Relaxed structures from a DFT study of a (001) superlattice of rutile TiO2 and HfO2; 2 and 1 cation planes in turn, stress-free

They can include metastable forms, forms that only their symmetry keeps from distorting, and reference structures, such as a clean host or a free molecule. Many lattices were held, and may come from another functional. Learned potentials proposed many of the starting structures, and made any amorphous part.

A crystal, started in the rutile structure (HfTi2O6), loosely relaxed in PBEsol with the lattice free:
{"group": "P4_32_12", "cell": {"a": 4.673, "c": 18.202}, "sites": [["Hf", "4a", 0.004, 0.004, 0.5], ["O", "8b", 0.1866, 0.1874, 0.2501], ["O", "8b", 0.1984, 0.2003, 0.0872], ["O", "8b", 0.1997, 0.2012, 0.4119], ["Ti", "8b", 0.0003, 0.9826, 0.8332]]}

A crystal, started in the rutile structure (HfTi2O6), relaxed in PBEsol with the lattice free:
{"group": "P2_1/c", "cell": {"a": 4.674, "b": 4.676, "c": 10.229, "beta": 117.15}, "sites": [["Hf", "2d", 0.5, 0, 0.5], ["O", "4e", 0.1242, 0.6995, 0.8249], ["O", "4e", 0.1873, 0.1871, 0.0003], ["O", "4e", 0.4763, 0.6999, 0.1755], ["Ti", "4e", 0.1681, 0.0192, 0.1664]]}

A crystal, started in the rutile structure (HfTi2O6), relaxed in r2SCAN+rVV10 with the lattice free:
{"group": "P2_1/c", "cell": {"a": 4.664, "b": 4.664, "c": 10.247, "beta": 117.06}, "sites": [["Hf", "2d", 0.5, 0, 0.5], ["O", "4e", 0.1245, 0.7001, 0.8251], ["O", "4e", 0.1872, 0.1871, 0.0003], ["O", "4e", 0.4755, 0.7003, 0.1752], ["Ti", "4e", 0.1677, 0.0116, 0.1665]]}

A crystal, started in the rutile structure (HfTi2O6), relaxed in LDA with the lattice free:
{"group": "P4_2/mnm", "cell": {"a": 4.632, "c": 9.037}, "sites": [["Hf", "2a", 0, 0, 0], ["O", "4f", 0.187, 0.813, 0.5], ["O", "8j", 0.2006, 0.7994, 0.1755], ["Ti", "4e", 0, 0, 0.3337]]}
